Relaxed structures: P42/nmc HgI2(001) on P63/mmc WSe2(0001)

6 cells of HgI2(001) on 12 of WSe2(0001), with [120] along [11-20]; the film is strained by +2.1% and −4.7% in the plane and +2.1% along its normal. The learned potential PET-MAD placed the film on the substrate, for up to three pairs of terminations. DFT then relaxed up to 6 Å on each side of the interface, with the rest of the substrate held and the rest of the film rigid, and the same atoms of each slab alone.

The interface (24 Hg, 48 I, 96 Se and 48 W atoms), relaxed in r2SCAN+rVV10:
216
Lattice="-9.8979 0 0 3.2993 -11.4292 0 0 0 64" pbc="T T F"
Se -4.942 -10.484 7.311
Se -1.643 -10.484 7.311
Se 1.656 -10.484 7.311
Se -6.592 -7.626 7.311
Se -3.293 -7.626 7.311
Se 0.006 -7.626 7.311
Se -8.242 -4.769 7.311
Se -4.942 -4.769 7.311
Se -1.643 -4.769 7.311
Se -6.592 -1.912 7.311
Se -3.293 -1.912 7.311
Se 0.006 -1.912 7.311
W -6.595 -9.531 8.974
W -3.296 -9.531 8.974
W 0.004 -9.531 8.974
W -4.945 -6.674 8.974
W -1.646 -6.674 8.974
W 1.653 -6.674 8.974
W -6.595 -3.817 8.974
W -3.296 -3.817 8.974
W 0.004 -3.817 8.974
W -8.245 -0.959 8.974
W -4.945 -0.959 8.974
W -1.646 -0.959 8.974
Se -4.945 -10.484 10.635
Se -1.646 -10.484 10.635
Se 1.653 -10.484 10.635
Se -6.595 -7.627 10.635
Se -3.296 -7.627 10.635
Se 0.004 -7.627 10.635
Se -8.245 -4.769 10.635
Se -4.945 -4.769 10.635
Se -1.646 -4.769 10.635
Se -6.595 -1.912 10.635
Se -3.296 -1.912 10.635
Se 0.004 -1.912 10.635
Se -6.599 -9.524 13.951
Se -3.299 -9.524 13.951
Se 0 -9.524 13.951
Se -4.949 -6.667 13.951
Se -1.65 -6.667 13.951
Se 1.65 -6.667 13.951
Se -6.599 -3.81 13.951
Se -3.299 -3.81 13.951
Se 0 -3.81 13.951
Se -8.248 -0.952 13.951
Se -4.949 -0.952 13.951
Se -1.65 -0.952 13.951
W -4.949 -10.477 15.617
W -1.65 -10.477 15.617
W 1.65 -10.477 15.617
W -6.599 -7.619 15.617
W -3.299 -7.619 15.617
W 0 -7.619 15.617
W -8.248 -4.762 15.617
W -4.949 -4.762 15.617
W -1.65 -4.762 15.617
W -6.599 -1.905 15.617
W -3.299 -1.905 15.617
W 0 -1.905 15.617
Se -6.599 -9.524 17.283
Se -3.299 -9.524 17.283
Se 0 -9.524 17.283
Se -4.949 -6.667 17.283
Se -1.65 -6.667 17.283
Se 1.65 -6.667 17.283
Se -6.599 -3.81 17.283
Se -3.299 -3.81 17.283
Se 0 -3.81 17.283
Se -8.248 -0.952 17.283
Se -4.949 -0.952 17.283
Se -1.65 -0.952 17.283
Se -4.949 -10.477 20.492
Se -1.65 -10.477 20.492
Se 1.65 -10.477 20.492
Se -6.599 -7.619 20.492
Se -3.299 -7.619 20.492
Se 0 -7.619 20.492
Se -8.248 -4.762 20.492
Se -4.949 -4.762 20.492
Se -1.65 -4.762 20.492
Se -6.599 -1.905 20.492
Se -3.299 -1.905 20.492
Se 0 -1.905 20.492
W -6.599 -9.524 22.159
W -3.299 -9.524 22.159
W 0 -9.524 22.159
W -4.949 -6.667 22.159
W -1.65 -6.667 22.159
W 1.65 -6.667 22.159
W -6.599 -3.81 22.159
W -3.299 -3.81 22.159
W 0 -3.81 22.159
W -8.248 -0.952 22.159
W -4.949 -0.952 22.159
W -1.65 -0.952 22.159
Se -4.949 -10.477 23.825
Se -1.65 -10.477 23.825
Se 1.65 -10.477 23.825
Se -6.599 -7.619 23.825
Se -3.299 -7.619 23.825
Se 0 -7.619 23.825
Se -8.248 -4.762 23.825
Se -4.949 -4.762 23.825
Se -1.65 -4.762 23.825
Se -6.599 -1.905 23.825
Se -3.299 -1.905 23.825
Se 0 -1.905 23.825
Se -6.615 -9.521 27.12
Se -3.315 -9.524 27.113
Se -0.015 -9.525 27.116
Se -4.974 -6.659 27.115
Se -1.667 -6.665 27.103
Se 1.636 -6.665 27.111
Se -6.614 -3.802 27.116
Se -3.325 -3.8 27.113
Se -0.017 -3.803 27.106
Se -8.263 -0.947 27.117
Se -4.966 -0.947 27.12
Se -1.667 -0.947 27.119
W -4.964 -10.473 28.784
W -1.664 -10.472 28.785
W 1.633 -10.473 28.787
W -6.617 -7.615 28.787
W -3.322 -7.613 28.77
W -0.015 -7.617 28.774
W -8.267 -4.759 28.774
W -4.968 -4.757 28.786
W -1.671 -4.756 28.767
W -6.616 -1.899 28.785
W -3.317 -1.9 28.786
W -0.014 -1.902 28.78
Se -3.313 -9.509 30.439
Se -1.671 -6.661 30.42
Se 1.626 -6.657 30.445
Se -6.624 -3.806 30.446
Se -3.312 -3.806 30.448
Se -0.024 -3.814 30.434
Se -1.66 -0.952 30.446
Se -6.613 -9.523 30.452
Se -0.017 -9.515 30.454
Se -4.965 -6.663 30.453
Se -8.265 -0.948 30.453
Se -4.968 -0.948 30.455
I -3.8 -10.53 34.024
I -7.324 -7.982 34.008
I -5.09 -4.197 34.001
I 0.63 -2.886 34.002
I -2.965 -0.338 34.005
I -1.553 -6.715 34.063
Hg 1.558 -9.841 35.793
Hg -2.689 -8.743 35.814
Hg -6.132 -6.037 35.789
Hg -0.468 -4.889 35.821
Hg -3.944 -2.223 35.782
Hg -8.187 -1.113 35.818
I -6.625 -11.166 37.583
I -0.558 -9.243 37.584
I -4.42 -7.363 37.584
I -8.237 -5.415 37.58
I -2.215 -3.527 37.579
I -6.054 -1.627 37.578
I -3.595 -10.199 40.378
I -7.444 -8.295 40.378
I -1.395 -6.39 40.378
I -5.244 -4.485 40.378
I -9.094 -2.58 40.378
I -3.045 -0.675 40.378
Hg -1.671 -11.144 42.207
Hg -5.52 -9.239 42.207
Hg 0.529 -7.334 42.207
Hg -3.321 -5.429 42.207
Hg -7.17 -3.525 42.207
Hg -1.121 -1.62 42.207
I -6.612 -11.152 43.98
I -0.563 -9.247 43.98
I -4.412 -7.342 43.98
I -8.261 -5.437 43.98
I -2.213 -3.532 43.98
I -6.062 -1.627 43.98
I -3.606 -10.188 46.799
I -7.456 -8.283 46.799
I -1.407 -6.378 46.799
I -5.256 -4.474 46.799
I -9.105 -2.569 46.799
I -3.057 -0.664 46.799
Hg 1.36 -10.198 48.569
Hg -2.49 -8.293 48.569
Hg -6.339 -6.388 48.569
Hg -0.29 -4.484 48.569
Hg -4.139 -2.579 48.569
Hg -7.988 -0.674 48.569
I -6.617 -11.14 50.399
I -0.568 -9.235 50.399
I -4.417 -7.331 50.399
I -8.267 -5.426 50.399
I -2.218 -3.521 50.399
I -6.067 -1.616 50.399
I -3.603 -10.194 53.137
I -7.452 -8.289 53.137
I -1.404 -6.384 53.137
I -5.253 -4.479 53.137
I -9.102 -2.574 53.137
I -3.053 -0.669 53.137
Hg -1.675 -11.128 54.963
Hg -5.524 -9.223 54.963
Hg 0.525 -7.318 54.963
Hg -3.324 -5.413 54.963
Hg -7.173 -3.508 54.963
Hg -1.125 -1.603 54.963
I -6.616 -11.14 56.731
I -0.568 -9.235 56.731
I -4.417 -7.33 56.731
I -8.266 -5.425 56.731
I -2.217 -3.52 56.731
I -6.066 -1.615 56.731

The strained slab of P42/nmc HgI2(001) alone (24 Hg and 48 I atoms), relaxed in r2SCAN+rVV10:
72
Lattice="-9.8979 0 0 3.2993 -11.4292 0 0 0 35.84" pbc="T T F"
I -3.761 -10.484 6.584
I -7.351 -8.003 6.582
I -1.56 -6.673 6.583
I -5.15 -4.192 6.582
I 0.642 -2.866 6.583
I -2.951 -0.382 6.583
Hg 1.542 -9.869 8.364
Hg -2.666 -8.682 8.367
Hg -6.155 -6.06 8.363
Hg -0.465 -4.873 8.368
Hg -3.957 -2.248 8.364
Hg -8.163 -1.065 8.369
I -6.619 -11.167 10.158
I -0.566 -9.242 10.158
I -4.418 -7.354 10.16
I -8.262 -5.434 10.159
I -2.221 -3.545 10.159
I -6.064 -1.622 10.163
I -3.605 -10.207 12.905
I -7.454 -8.303 12.905
I -1.405 -6.398 12.905
I -5.254 -4.493 12.905
I -9.104 -2.588 12.905
I -3.055 -0.683 12.905
Hg -1.681 -11.152 14.734
Hg -5.53 -9.247 14.734
Hg 0.519 -7.342 14.734
Hg -3.331 -5.438 14.734
Hg -7.18 -3.533 14.734
Hg -1.131 -1.628 14.734
I -6.622 -11.16 16.506
I -0.573 -9.255 16.506
I -4.422 -7.35 16.506
I -8.271 -5.445 16.506
I -2.223 -3.54 16.506
I -6.072 -1.635 16.506
I -3.616 -10.196 19.326
I -7.465 -8.291 19.326
I -1.417 -6.387 19.326
I -5.266 -4.482 19.326
I -9.115 -2.577 19.326
I -3.066 -0.672 19.326
Hg 1.35 -10.206 21.096
Hg -2.499 -8.302 21.096
Hg -6.349 -6.397 21.096
Hg -0.3 -4.492 21.096
Hg -4.149 -2.587 21.096
Hg -7.998 -0.682 21.096
I -6.627 -11.148 22.926
I -0.578 -9.243 22.926
I -4.427 -7.339 22.926
I -8.277 -5.434 22.926
I -2.228 -3.529 22.926
I -6.077 -1.624 22.926
I -3.613 -10.202 25.664
I -7.462 -8.297 25.664
I -1.413 -6.392 25.664
I -5.263 -4.487 25.664
I -9.112 -2.582 25.664
I -3.063 -0.677 25.664
Hg -1.684 -11.136 27.49
Hg -5.534 -9.231 27.49
Hg 0.515 -7.326 27.49
Hg -3.334 -5.421 27.49
Hg -7.183 -3.517 27.49
Hg -1.134 -1.612 27.49
I -6.626 -11.148 29.258
I -0.577 -9.243 29.258
I -4.427 -7.338 29.258
I -8.276 -5.433 29.258
I -2.227 -3.528 29.258
I -6.076 -1.623 29.258
